Relaxed surfaces of BeSnZnGeAs4 (I-4)

Miller indices refer to the conventional cell with roughly a = 5.6 Å, c = 11.2 Å. A slab's termination, or an adsorbate's site, needn't be the most stable one. Unless it was free, the lattice is the bulk crystal's, which may come from another functional.

A (110) slab (12 As, 3 Be, 3 Ge, 3 Sn and 3 Zn atoms), relaxed in r2SCAN with the first 8 atoms held:
24
Lattice="6.8906 0 0 -2.2698 6.506 0 0 0 24.4739" pbc="T T F"
Be 0 0 11.138
As -0.11 2.266 11.13
Sn 2.31 3.253 11.138
As 2.445 5.864 11.145
As -1.122 5.7 12.921
Ge 3.445 0 13.133
Zn -1.135 3.253 13.133
As 3.449 2.435 13.344
As 2.084 5.589 6.798
As 0.016 2.69 7.065
Sn 6.52 0.138 7.541
Be 2.055 3.542 7.623
As 3.451 2.43 8.93
Zn 1.284 6.461 9.017
Ge 5.745 3.266 9.131
As -1.055 5.696 9.357
Sn 6.881 0.006 15.141
As 2.206 5.506 15.113
As 0.177 2.611 15.158
Be 2.374 3.239 15.198
Zn 3.141 0.272 16.678
Ge 5.417 3.457 16.674
As 3.307 2.617 17.225
As -1.231 5.729 17.412

A (100) slab (16 As, 4 Be, 4 Ge, 4 Sn and 4 Zn atoms), relaxed in r2SCAN:
32
Lattice="5.6427 0 0 0 11.2357 0 0 0 25.2775" pbc="T T F"
As 2.384 10.077 7.02
Sn 5.292 6.24 7.926
As 4.24 0.22 7.958
Be 0.767 11.041 8.246
Ge 3.21 8.24 8.529
Zn 3.305 2.348 8.898
As 4.15 4.426 9.735
As 1.252 1.428 9.754
As 1.458 7.074 9.79
As 4.325 9.946 9.944
Be 2.741 5.702 11.023
Ge 5.565 2.98 11.159
Zn 0.251 8.532 11.267
Sn 2.791 0.158 11.49
As 1.579 4.313 12.322
As 4.029 7.239 12.348
As 4.435 1.621 12.93
As 1.242 9.93 12.956
Sn 0.03 5.776 13.787
Zn 2.571 2.914 14.01
Ge 2.899 8.598 14.118
Be 0.08 0.085 14.255
As 4.139 4.328 15.333
As 1.363 1.456 15.487
As 1.569 7.045 15.524
As 4.314 10.044 15.542
Zn 5.159 7.966 16.38
Ge 5.254 2.622 16.748
Be 2.055 5.423 17.031
As 4.224 5.838 17.32
Sn 3.172 0.622 17.352
As 0.437 4.459 18.257

A (211) slab (20 As, 5 Be, 5 Ge, 5 Sn and 5 Zn atoms), relaxed in r2SCAN with the first 15 atoms held:
40
Lattice="6.8906 0 0 -0.0406 10.5432 0 0 0 26.4756" pbc="T T F"
As 2.404 2.099 11.069
Ge 3.405 8.278 11.449
As 1.107 8.944 11.949
Sn 2.27 4.512 12.064
As 6.74 5.423 12.445
Zn 1.135 0.746 12.68
As 5.719 1.583 12.794
Be 6.85 7.523 13.295
As 4.674 8.121 13.531
Ge 5.715 3.757 13.911
As 3.417 4.423 14.411
Sn 4.54 10.534 14.526
As 2.16 0.902 14.907
Zn 3.405 6.768 15.142
As 1.098 7.605 15.256
Sn 4.809 3.958 7.184
As 2.132 3.935 7.451
As 0.935 0.19 7.706
As 6.795 6.621 8.296
Zn 3.006 10.189 8.455
Be 1.829 5.728 8.745
Ge 1.138 2.326 8.969
As 5.699 2.893 9.451
Sn 0.07 8.898 9.488
Zn 5.809 5.293 10.127
As 4.606 9.946 10.124
As 3.427 6.109 10.308
Be 4.574 1.565 10.849
Be 2.337 2.981 15.838
As 0.124 3.549 16.044
Ge 1.095 9.723 16.45
Sn 0.138 5.993 16.968
As 5.622 10.493 16.951
Zn 5.263 2.384 17.256
As 4.66 6.904 17.32
Be 4.2 8.965 17.75
As 3.09 3.011 18.077
Ge 3.182 5.354 18.261
As 2.171 9.168 18.625
As 1.459 6.815 19.145

A (101) slab (24 As, 6 Be, 6 Ge, 6 Sn and 6 Zn atoms), relaxed in r2SCAN with the first 22 atoms held:
48
Lattice="6.8906 0 0 -2.2698 10.296 0 0 0 29.4075" pbc="T T F"
As 3.442 2.936 11.415
As -1.139 8.084 11.415
Zn 1.135 2.583 12.183
Zn 3.445 7.731 12.183
As 0.11 4.759 12.683
As 2.421 9.907 12.683
Sn 4.58 4.129 13.443
Sn 0 9.277 13.443
As 1.122 1.2 14.213
As 3.433 6.348 14.213
Ge 5.715 0.528 14.704
Ge 1.135 5.676 14.704
As 4.446 2.474 15.462
As -0.134 7.622 15.462
Be 2.27 2.074 15.964
Be 4.58 7.222 15.964
As 1.131 3.973 16.457
As 3.442 9.121 16.457
Zn 5.715 3.62 17.225
Zn 1.135 8.768 17.225
As 2.38 0.648 17.726
As 4.69 5.796 17.726
As 2.371 4.034 7.578
Sn 2.28 7.821 7.938
As 5.147 7.752 7.922
Zn 3.19 1.896 8.05
Sn -0.164 3.248 8.15
As 5.58 5.622 9.222
As 1.335 10.188 9.177
Ge -1.052 9.609 9.554
Ge 3.319 4.748 9.747
As -0.081 1.406 10.243
As 2.105 6.712 10.4
Be 4.642 1.02 10.882
Be 0.019 6.238 10.978
Sn 6.851 0.029 18.461
Sn 2.295 5.13 18.527
As 5.693 2.227 19.251
As 1.072 7.345 19.262
Ge 3.363 1.605 19.804
Ge -1.214 6.561 19.799
As 4.377 8.577 20.476
Be -0.003 3.536 20.575
As 2.291 3.636 20.675
Be 2.131 8.674 20.66
As 5.546 4.95 21.541
Zn -0.696 9.634 21.493
As 3.7 0.164 21.771

A (101) slab (24 As, 6 Be, 6 Ge, 6 Sn and 6 Zn atoms), relaxed in r2SCAN with the first 22 atoms held:
48
Lattice="6.8906 0 0 -2.2698 10.296 0 0 0 29.4075" pbc="T T F"
As 3.442 2.936 11.415
As -1.139 8.084 11.415
Zn 1.135 2.583 12.183
Zn 3.445 7.731 12.183
As 0.11 4.759 12.683
As 2.421 9.907 12.683
Sn 4.58 4.129 13.443
Sn 0 9.277 13.443
As 1.122 1.2 14.213
As 3.433 6.348 14.213
Ge 5.715 0.528 14.704
Ge 1.135 5.676 14.704
As 4.446 2.474 15.462
As -0.134 7.622 15.462
Be 2.27 2.074 15.964
Be 4.58 7.222 15.964
As 1.131 3.973 16.457
As 3.442 9.121 16.457
Zn 5.715 3.62 17.225
Zn 1.135 8.768 17.225
As 2.38 0.648 17.726
As 4.69 5.796 17.726
As 2.359 4.039 7.576
As 5.16 7.76 7.913
Zn 3.2 1.908 8.028
Sn 2.303 7.847 8.002
Sn -0.2 3.216 8.061
As 5.587 5.606 9.203
As 1.327 10.206 9.182
Ge -1.069 9.622 9.563
Ge 3.323 4.74 9.733
As -0.075 1.442 10.23
As 2.094 6.693 10.418
Be 4.663 1.031 10.888
Be -0.01 6.229 10.969
Sn 6.852 0.028 18.459
Sn 2.294 5.128 18.529
As 5.694 2.224 19.247
As 1.072 7.343 19.262
Ge 3.366 1.603 19.803
Ge -1.216 6.562 19.8
As 4.376 8.578 20.474
Be -0.012 3.539 20.578
As 2.293 3.635 20.678
Be 2.13 8.674 20.659
As 5.539 4.953 21.545
Zn -0.695 9.63 21.493
As 3.7 0.162 21.772

A (102) slab (24 As, 6 Be, 6 Ge, 6 Sn and 6 Zn atoms), relaxed in r2SCAN with the first 16 atoms held:
48
Lattice="5.6427 0 0 0 15.9248 0 0 0 24.4513" pbc="T T F"
As 1.256 0.091 11.125
As 1.555 4.084 11.121
Zn 2.821 1.982 11.229
Be 2.821 5.963 11.229
Ge 2.821 9.944 11.229
Sn 2.821 13.925 11.229
As 1.565 7.85 11.328
As 1.267 11.827 11.34
As 4.077 6.054 13.116
As 4.376 10.047 13.112
Sn 0 3.964 13.219
Zn 0 7.945 13.219
Be 0 11.926 13.219
Ge 0 15.907 13.219
As 4.088 1.865 13.33
As 4.387 13.813 13.319
As 1.367 8.152 6.91
As 1.133 4.05 7.038
As 1.397 11.81 7.039
As 1.145 15.723 7.184
Zn 2.425 6.099 7.596
Sn 2.478 1.944 7.711
Be 2.439 9.935 7.688
Ge 2.442 13.76 7.735
Sn 0.083 7.987 9.134
As 4.107 10.064 9.149
As 4.392 14.026 9.13
Ge 0.006 4.032 9.218
Zn 0.06 11.929 9.162
Be 5.639 15.913 9.216
As 4.112 5.911 9.337
As 4.443 1.888 9.357
As 1.57 0.112 15.129
As 1.343 12.021 15.07
Sn 2.822 9.856 15.221
Be 2.882 1.998 15.28
As 1.56 3.849 15.35
Ge 2.875 5.928 15.292
As 1.271 7.784 15.299
Zn 2.86 13.948 15.266
Be 5.286 7.901 16.744
Ge 5.299 11.853 16.736
Sn 5.218 0.068 16.81
Zn 5.224 4.019 16.794
As 4.127 6.11 17.319
As 3.839 2.078 17.389
As 4.269 9.816 17.438
As 4.076 13.743 17.507

A (112) slab (16 As, 4 Be, 4 Ge, 4 Sn and 4 Zn atoms), relaxed in r2SCAN with the first 16 atoms held:
32
Lattice="6.8906 0 0 0 7.98 0 0 0 25.0259" pbc="T T F"
As 2.421 3.998 10.393
As 5.752 1.784 10.562
As 5.743 6.196 10.574
As 2.176 7.972 10.737
Be 0 0 11.38
Zn 3.445 1.995 11.38
Sn 0 3.99 11.38
Ge 3.445 5.985 11.38
As 0.11 0.008 13.646
As 3.433 2.206 13.827
As 3.442 5.774 13.815
As 6.756 3.982 13.99
Sn 4.58 0 14.633
Ge 1.135 1.995 14.633
Be 4.58 3.99 14.633
Zn 1.135 5.985 14.633
As 1.284 1.504 6.979
As 4.809 3.491 7.083
As 5.022 7.519 7.26
Be 2.684 3.191 7.488
Ge 5.971 1.646 8.081
As 1.556 4.984 8.194
Zn 5.895 5.346 8.199
Sn 2.565 7.541 8.167
As 4.576 4.034 16.917
As 1.222 1.81 17.07
As 1.14 5.961 17.123
Zn 5.736 1.983 17.343
Be 2.222 7.838 17.319
As 4.451 7.906 17.276
Ge 5.744 5.914 17.929
Sn 2.339 3.902 18.413

A (112) slab (16 As, 4 Be, 4 Ge, 4 Sn and 4 Zn atoms), relaxed in r2SCAN with the first 16 atoms held:
32
Lattice="6.8906 0 0 0 7.98 0 0 0 25.0259" pbc="T T F"
As 2.421 3.998 10.393
As 5.752 1.784 10.562
As 5.743 6.196 10.574
As 2.176 7.972 10.737
Be 0 0 11.38
Zn 3.445 1.995 11.38
Sn 0 3.99 11.38
Ge 3.445 5.985 11.38
As 0.11 0.008 13.646
As 3.433 2.206 13.827
As 3.442 5.774 13.815
As 6.756 3.982 13.99
Sn 4.58 0 14.633
Ge 1.135 1.995 14.633
Be 4.58 3.99 14.633
Zn 1.135 5.985 14.633
As 1.29 1.483 6.962
As 5.016 7.547 7.167
As 4.777 3.523 7.281
Be 2.629 3.188 7.473
Ge 5.986 1.613 8.069
As 1.559 5.004 8.192
Zn 5.903 5.456 8.195
Sn 2.592 7.539 8.167
As 4.575 4.042 16.916
As 1.219 1.82 17.07
As 1.135 5.974 17.122
Zn 5.731 1.99 17.343
Be 2.218 7.849 17.322
As 4.447 7.915 17.273
Ge 5.74 5.92 17.938
Sn 2.336 3.914 18.408

A (116) slab (28 As, 7 Be, 7 Ge, 7 Sn and 7 Zn atoms), relaxed in r2SCAN with the first 24 atoms held:
56
Lattice="7.98 0 0 0 13.2227 0 0 0 24.9625" pbc="T T F"
Be 0 5.999 10.53
Sn 3.99 5.999 10.53
Zn 1.995 12.61 10.53
Ge 5.985 12.61 10.53
As 3.982 8.592 10.862
As 2.206 1.798 10.953
As 5.774 1.784 10.96
As 0.008 8.209 11.042
Sn 0 2.387 12.226
Be 3.99 2.387 12.226
Ge 1.995 8.998 12.226
Zn 5.985 8.998 12.226
As 7.972 4.98 12.557
As 6.196 11.409 12.648
As 3.998 4.597 12.737
As 1.784 11.395 12.655
Zn 1.995 5.386 13.921
Ge 5.985 5.386 13.921
Be 0 11.998 13.921
Sn 3.99 11.998 13.921
As 3.982 1.368 14.253
As 2.206 7.797 14.344
As 0.008 0.985 14.432
As 5.774 7.783 14.35
As 0.034 2.471 7.34
As 3.907 2.735 7.333
As 2.209 9.321 7.269
As 5.821 9.147 7.426
Sn 4.927 0.395 7.451
Ge 5.091 6.94 7.641
Zn 2.535 7.029 7.719
Be 7.472 0.46 7.76
Ge 1.94 2.89 8.746
Zn 6.025 2.98 8.721
Sn 0.083 9.506 8.709
Be 3.931 9.628 8.74
As 6.203 5.424 9.231
As 0.003 12.131 9.226
As 1.778 5.322 9.278
As 3.995 11.885 9.289
Be 3.936 8.221 15.643
Ge 2.068 1.606 15.673
Zn 5.958 1.726 15.657
Sn 0.021 8.32 15.686
As 1.824 4.02 16.034
As 7.918 10.993 16.026
As 6.242 4.224 16.122
As 3.908 10.447 16.124
Be 0.175 5.171 16.858
Sn 3.93 5.173 16.941
Ge 5.766 11.726 16.893
Zn 2.048 11.768 16.974
As 5.195 0.6 17.815
As 3.166 7.428 17.794
As 2.716 0.66 17.883
As 0.698 7.056 17.892

A (103) slab (16 As, 4 Be, 4 Ge, 4 Sn and 4 Zn atoms), relaxed in r2SCAN with the first 12 atoms held:
32
Lattice="5.6427 0 0 -2.8213 10.1587 0 0 0 26.4492" pbc="T T F"
Sn 2.821 3.863 11.041
As 1.256 5.933 11.349
Zn 2.821 7.767 11.821
As 1.555 9.849 12.127
Be 0 1.512 12.601
As 4.387 3.343 13.068
Ge 0 5.416 13.381
As -1.555 7.24 13.859
Sn 0 9.32 14.161
As 1.256 1.232 14.469
Zn 2.821 3.065 14.941
As 1.555 5.148 15.248
As 1.16 6.413 7.414
Ge 2.132 4.227 7.791
As 3.947 0.398 8.062
Sn 2.538 8.387 8.286
Zn -0.3 2.192 8.932
As 4.315 4.413 8.894
Be 0.027 6.183 9.445
As -1.194 8.019 9.963
Ge 0.033 10.131 10.24
As 1.274 1.774 10.719
Be 2.863 6.848 15.799
As 1.628 8.786 16.199
Ge 0.074 0.741 16.566
As 4.214 2.595 16.887
Sn 0.032 4.741 17.344
Zn -0.045 9.394 17.779
As 3.665 6.339 17.874
Be 2.511 2.582 18.247
As 1.252 0.735 18.686
As 2.107 4.668 18.971

A (121) slab (20 As, 5 Be, 5 Ge, 5 Sn and 5 Zn atoms), relaxed in r2SCAN with the first 15 atoms held:
40
Lattice="6.8906 0 0 0.0406 10.5432 0 0 0 26.0846" pbc="T T F"
Zn 1.176 9.797 10.943
As 2.176 3.612 11.308
Be 6.891 3.02 11.558
As 1.163 7.612 12.064
Ge 5.756 6.786 12.174
As 0.11 0.925 12.423
Sn 4.58 0.009 12.789
As 5.752 4.452 12.9
Zn 3.445 3.775 13.405
As 4.486 8.133 13.77
Be 2.31 7.541 14.02
As 3.433 1.589 14.526
Ge 1.135 0.764 14.636
As 2.421 5.446 14.885
Sn 6.891 4.53 15.251
As 3.273 9.7 7.248
Sn 6.755 1.539 7.415
As 2.66 1.583 7.411
As 1.311 6.075 7.873
Ge 1.361 8.5 7.974
Zn 6.099 5.354 8.898
As 6.597 9.854 8.911
Be 4.512 9.14 9.158
As 5.835 3.037 9.555
Ge 3.484 2.236 9.659
As 4.68 7.014 9.96
Sn 2.299 6.001 10.304
As 3.462 10.517 10.539
As 1.08 8.98 15.39
Zn 5.591 8.467 15.937
As 6.66 2.072 16.223
Be 4.417 1.478 16.577
As 5.653 6.151 16.901
Ge 3.407 5.139 17.152
Sn 2.692 8.849 17.422
Zn 1.641 2.401 17.59
As 4.839 10.083 17.727
As 3.769 2.988 18.227
Be 0.438 6.292 18.16
As 2.407 6.658 18.862

A (114) slab (20 As, 5 Be, 5 Ge, 5 Sn and 5 Zn atoms), relaxed in r2SCAN with the first 16 atoms held:
40
Lattice="7.98 0 0 3.99 9.7591 0 0 0 24.7378" pbc="T T F"
As 7.972 5.845 10.464
Be 3.99 3.234 10.588
Sn 7.98 3.234 10.588
As 3.998 5.5 10.707
Ge 5.985 6.482 11.736
Zn 9.975 6.482 11.736
As 5.774 8.917 11.743
As 10.186 8.93 11.734
As 3.982 2.582 12.761
Be 3.99 9.73 12.885
Sn 7.98 9.73 12.885
As 7.988 2.237 13.004
Ge 1.995 3.22 14.033
Zn 5.985 3.22 14.033
As 6.196 5.667 14.031
As 9.764 5.654 14.039
As 6.161 5.939 6.77
As 9.873 5.818 6.988
Ge 9.108 3.701 7.587
Zn 6.566 3.777 7.618
As 3.926 9.105 7.989
Be 7.936 6.415 8.106
Sn 4.101 6.489 8.242
As 7.912 8.554 8.754
As 5.755 2.364 9.434
As 2.224 2.469 9.406
Ge 10.015 9.649 9.38
Zn 5.849 9.749 9.352
As 3.878 9.072 15.062
Sn 4.025 6.455 15.215
Be 7.898 6.459 15.203
As 8.045 8.735 15.334
Zn 2.006 0.104 15.881
As 5.791 2.161 16.319
As 2.233 2.518 16.409
Ge 10.018 9.45 16.721
Be 4.213 3.534 16.914
Sn 7.835 3.556 16.974
As 7.149 5.943 17.449
As 4.685 5.582 17.608

A (123) slab (20 As, 5 Be, 5 Ge, 5 Sn and 5 Zn atoms), relaxed in r2SCAN with the first 16 atoms held:
40
Lattice="6.8906 0 0 -2.3104 12.4041 0 0 0 24.3154" pbc="T T F"
As -0.151 5.808 10.187
Be 2.27 1.706 10.279
As 3.417 3.639 10.589
Zn 3.405 12.185 10.802
As 0.094 1.882 10.897
Sn -0.041 10.26 11.326
As 3.408 0.199 11.536
Ge 3.405 8.335 11.849
As 4.429 10.511 12.28
Be -0.041 6.41 12.372
As 1.107 8.342 12.681
Zn 3.405 4.484 12.895
As 4.674 6.586 12.99
Sn -0.041 2.559 13.418
As 1.098 4.903 13.629
Ge 3.405 0.634 13.941
Ge -1.36 11.347 7.257
Sn 4.47 1.107 7.374
As -0.275 2.773 7.501
As 1.67 1.205 8.151
As 3.299 11.39 8.443
Be 2.11 9.582 8.679
As -0.086 9.713 8.74
Sn 2.173 5.356 8.835
Zn -1.307 7.667 9.181
As 3.2 7.807 9.451
Ge 5.739 3.615 9.773
As 4.429 2.836 14.379
Be 4.269 11.187 14.537
As 1.081 0.628 14.771
Zn 1.113 9.329 14.97
As -1.304 9.557 15.157
As 2.237 11.476 15.333
Sn 4.4 7.264 15.562
Ge 1.052 5.448 16.037
Be 4.236 3.951 16.292
Zn 1.63 2.154 16.473
As 2.005 7.641 16.509
As 5.682 5.497 17.003
As 2.381 4.033 17.549

A (123) slab (20 As, 5 Be, 5 Ge, 5 Sn and 5 Zn atoms), relaxed in r2SCAN with the first 16 atoms held:
40
Lattice="6.8906 0 0 -2.3104 12.4041 0 0 0 24.3154" pbc="T T F"
As -0.151 5.808 10.187
Be 2.27 1.706 10.279
As 3.417 3.639 10.589
Zn 3.405 12.185 10.802
As 0.094 1.882 10.897
Sn -0.041 10.26 11.326
As 3.408 0.199 11.536
Ge 3.405 8.335 11.849
As 4.429 10.511 12.28
Be -0.041 6.41 12.372
As 1.107 8.342 12.681
Zn 3.405 4.484 12.895
As 4.674 6.586 12.99
Sn -0.041 2.559 13.418
As 1.098 4.903 13.629
Ge 3.405 0.634 13.941
Ge -1.359 11.35 7.233
Sn 4.475 1.155 7.53
As -0.267 2.791 7.497
As 1.654 1.233 8.135
As 3.316 11.374 8.438
Be 2.1 9.584 8.68
As -0.092 9.726 8.739
Sn 2.172 5.359 8.838
Zn -1.302 7.671 9.181
As 3.204 7.814 9.444
Ge 5.744 3.621 9.777
As 4.428 2.831 14.38
Be 4.274 11.197 14.544
As 1.085 0.628 14.771
Zn 1.114 9.345 14.965
As -1.305 9.557 15.158
As 2.242 11.481 15.341
Sn 4.392 7.269 15.559
Ge 1.038 5.455 16.034
Be 4.224 3.956 16.289
Zn 1.622 2.158 16.474
As 1.997 7.644 16.504
As 5.672 5.497 17
As 2.37 4.041 17.545

A (213) slab (40 As, 10 Be, 10 Ge, 10 Sn and 10 Zn atoms), relaxed in r2SCAN with the first 30 atoms held:
80
Lattice="12.6174 0 0 -2.5235 13.5481 0 0 0 25.0655" pbc="T T F"
Sn 6.309 3.525 10.601
Sn 5.047 10.299 10.601
As 10.651 2.121 11.025
As 9.389 8.895 11.025
Ge 8.832 0.491 11.124
Ge 7.57 7.265 11.124
As -0.829 5.704 11.326
As -2.091 12.478 11.326
Be 10.094 4.23 11.647
Be 8.832 11.004 11.647
As 1.967 2.604 11.743
As 0.705 9.378 11.743
Zn 0 1.196 12.17
Zn -1.262 7.97 12.17
As 3.352 6.492 12.495
As 2.091 13.266 12.495
Sn 1.262 4.935 12.694
Sn 0 11.709 12.694
As 5.604 3.531 13.118
As 4.342 10.305 13.118
Ge 3.785 1.901 13.217
Ge 2.523 8.675 13.217
As 8.003 0.34 13.418
As 6.742 7.114 13.418
Be 5.047 5.64 13.74
Be 3.785 12.414 13.74
As 9.537 4.014 13.836
As 8.275 10.789 13.836
Zn 7.57 2.606 14.263
Zn 6.309 9.38 14.263
As 9.581 2.985 6.838
As 12.427 0.006 7.353
As 11.078 6.658 7.455
As -0.279 10.645 8.13
Be 8.278 2.11 8.199
As 0.991 3.797 8.205
Zn 9.439 5 8.206
Sn 11.502 2.256 8.484
Zn 8.204 12.49 8.496
Sn 10.66 8.828 8.773
As 4.427 4.322 9.036
As 3.162 11.05 8.977
Ge 0.149 5.896 9.088
Ge -1.149 12.741 9.089
As 3.122 0.869 9.324
As 1.894 7.583 9.373
Be 2.66 3.056 9.548
Be 1.392 9.751 9.486
As 5.898 8.039 9.579
As 7.021 1.166 9.661
Zn 4.005 6.516 10.028
Zn 2.514 13.118 9.993
As 8.417 5.091 10.419
As 7.126 11.855 10.464
As 12.085 1.205 14.624
As 10.827 8.052 14.596
Sn 8.88 6.322 14.776
Sn 7.564 13.086 14.785
As -0.811 11.677 15.215
Be 1.331 0.315 15.324
As 0.543 4.958 15.276
Be 0.055 7.121 15.302
Ge 11.248 3.385 15.4
As 3.011 1.708 15.533
As 1.831 8.418 15.548
Ge 9.858 10.131 15.694
Zn 1.34 10.743 15.821
Zn 2.728 4.063 15.892
As 4.583 5.618 16.02
As 3.163 12.3 15.952
As 6.817 2.22 16.665
Ge 6.577 4.529 16.832
As 6.028 9.363 16.801
Ge 5.262 11.556 16.867
Be 8.837 1.739 17.227
Sn 4.703 0.779 17.417
As 8.69 5.536 17.368
Sn 3.818 7.892 17.364
As 7.013 13.149 17.356
As 10.156 3.521 17.599

A (213) slab (40 As, 10 Be, 10 Ge, 10 Sn and 10 Zn atoms), relaxed in r2SCAN with the first 30 atoms held:
80
Lattice="12.6174 0 0 -2.5235 13.5481 0 0 0 25.0655" pbc="T T F"
Sn 6.309 3.525 10.601
Sn 5.047 10.299 10.601
As 10.651 2.121 11.025
As 9.389 8.895 11.025
Ge 8.832 0.491 11.124
Ge 7.57 7.265 11.124
As -0.829 5.704 11.326
As -2.091 12.478 11.326
Be 10.094 4.23 11.647
Be 8.832 11.004 11.647
As 1.967 2.604 11.743
As 0.705 9.378 11.743
Zn 0 1.196 12.17
Zn -1.262 7.97 12.17
As 3.352 6.492 12.495
As 2.091 13.266 12.495
Sn 1.262 4.935 12.694
Sn 0 11.709 12.694
As 5.604 3.531 13.118
As 4.342 10.305 13.118
Ge 3.785 1.901 13.217
Ge 2.523 8.675 13.217
As 8.003 0.34 13.418
As 6.742 7.114 13.418
Be 5.047 5.64 13.74
Be 3.785 12.414 13.74
As 9.537 4.014 13.836
As 8.275 10.789 13.836
Zn 7.57 2.606 14.263
Zn 6.309 9.38 14.263
As 9.567 2.971 6.833
As 9.884 13.538 7.345
As 11.069 6.645 7.454
As -0.287 10.635 8.12
Be 8.27 2.093 8.196
As 0.978 3.781 8.179
Zn 9.433 4.986 8.199
Sn 11.491 2.243 8.477
Zn 8.187 12.474 8.488
Sn 10.659 8.817 8.77
As 3.154 11.034 8.977
As 4.358 4.322 9.128
Ge 0.151 5.881 9.078
Ge -1.16 12.728 9.075
As 3.118 0.833 9.268
As 1.882 7.58 9.334
Be 2.608 2.998 9.542
Be 1.372 9.742 9.491
As 5.901 8.041 9.576
As 7.011 1.159 9.664
Zn 3.994 6.556 10.03
Zn 2.505 13.102 9.993
As 8.414 5.09 10.414
As 7.123 11.854 10.468
As 12.088 1.208 14.624
As 10.83 8.053 14.598
Sn 8.882 6.323 14.773
Sn 7.567 13.089 14.783
As -0.808 11.684 15.222
Be 1.33 0.319 15.331
As 0.544 4.963 15.281
Be 0.058 7.123 15.307
Ge 11.251 3.388 15.4
As 3.011 1.71 15.535
As 1.834 8.417 15.548
Ge 9.866 10.132 15.684
Zn 1.341 10.743 15.822
Zn 2.727 4.063 15.892
As 4.584 5.616 16.02
As 3.166 12.299 15.954
As 6.819 2.22 16.665
Ge 6.58 4.53 16.828
As 6.031 9.363 16.798
Ge 5.263 11.556 16.867
Be 8.84 1.739 17.228
Sn 4.704 0.781 17.418
As 8.692 5.538 17.366
Sn 3.822 7.892 17.363
As 7.014 13.149 17.354
As 10.159 3.523 17.599

A (110) slab (24 As, 6 Be, 6 Ge, 6 Sn and 6 Zn atoms), relaxed in r2SCAN:
48
Lattice="7.98 0 0 0 11.2357 0 0 0 26.2653" pbc="T T F"
As 5.775 1.481 6.833
As 2.236 1.551 7.132
Sn 7.915 0.405 7.624
Be 4.068 0.356 7.695
As 0.124 4.27 8.81
Ge 5.981 8.16 8.868
As 4.062 9.759 8.934
Zn 6.105 2.789 8.956
Ge 2.057 2.826 9.214
As 7.866 9.729 9.371
As 4.096 4.109 9.481
Zn 2.021 8.674 9.554
As 6.184 1.377 11.083
Sn 7.914 5.506 11.072
Be 4.04 5.608 11.114
As 5.781 7.026 11.079
Be 0.008 11.177 11.143
As 1.783 1.333 11.178
As 2.175 6.909 11.198
Sn 3.99 11.172 11.172
As 3.969 4.112 12.874
As 0.017 9.798 12.932
Zn 1.951 2.735 13.147
Ge 5.992 2.738 13.095
Zn 6.029 8.353 13.119
Ge 1.988 8.356 13.17
As 7.963 4.18 13.334
As 4.011 9.729 13.391
As 5.805 1.292 15.068
Sn 3.99 5.554 15.093
Be 7.972 5.559 15.122
As 6.197 6.951 15.087
As 2.199 1.408 15.186
As 1.796 6.994 15.182
Sn 0.066 11.124 15.193
Be 3.94 11.226 15.151
Zn 5.959 3.056 16.712
As 3.884 9.727 16.784
As 0.113 4.111 16.894
Ge 5.923 8.444 17.052
As 3.918 4.141 17.331
Zn 1.875 8.407 17.309
Ge 1.999 2.542 17.397
As 7.856 9.888 17.455
Sn 0.065 6.022 18.641
Be 3.912 5.974 18.57
As 5.744 7.169 19.133
As 2.205 7.098 19.432

A (110) slab (24 As, 6 Be, 6 Ge, 6 Sn and 6 Zn atoms), relaxed in r2SCAN:
48
Lattice="7.98 0 0 0 11.2357 0 0 0 26.2653" pbc="T T F"
As 5.677 1.529 6.799
As 2.195 1.492 7.1
Sn 7.822 0.499 7.549
Be 4.046 0.356 7.652
As 0.056 4.209 8.765
As 3.963 9.775 8.926
Zn 5.964 2.838 9.01
Ge 2.093 2.907 9.123
As 4.019 4.338 9.074
As 7.958 9.78 9.327
Ge 5.94 8.53 9.491
Zn 2.019 8.524 9.594
Be 4.007 5.409 11.027
Sn 7.973 5.416 11.025
As 6.195 1.333 11.057
As 1.762 1.36 11.087
As 2.203 6.815 11.225
As 5.765 6.86 11.159
Be 0.002 11.183 11.217
Sn 3.96 11.207 11.233
As 4.01 4.088 12.888
As 0.022 9.74 12.95
Zn 1.977 2.736 13.089
Ge 5.997 2.675 13.082
Ge 1.983 8.293 13.183
Zn 6.003 8.354 13.176
As 7.958 4.122 13.316
As 3.97 9.706 13.378
As 5.777 1.197 15.04
Sn 4.02 5.59 15.033
Be 7.978 5.565 15.048
As 2.215 1.242 15.106
As 1.785 6.951 15.208
As 6.218 6.978 15.178
Sn 0.007 11.033 15.24
Be 3.973 11.026 15.238
Zn 5.961 2.906 16.671
Ge 2.04 2.912 16.774
As 0.022 4.162 16.938
Ge 5.887 8.525 17.143
As 3.961 9.956 17.191
As 4.017 4.157 17.339
Zn 2.016 8.456 17.255
As 7.924 9.827 17.501
Be 3.934 5.974 18.613
Sn 0.158 6.117 18.716
As 5.785 7.11 19.165
As 2.303 7.147 19.466
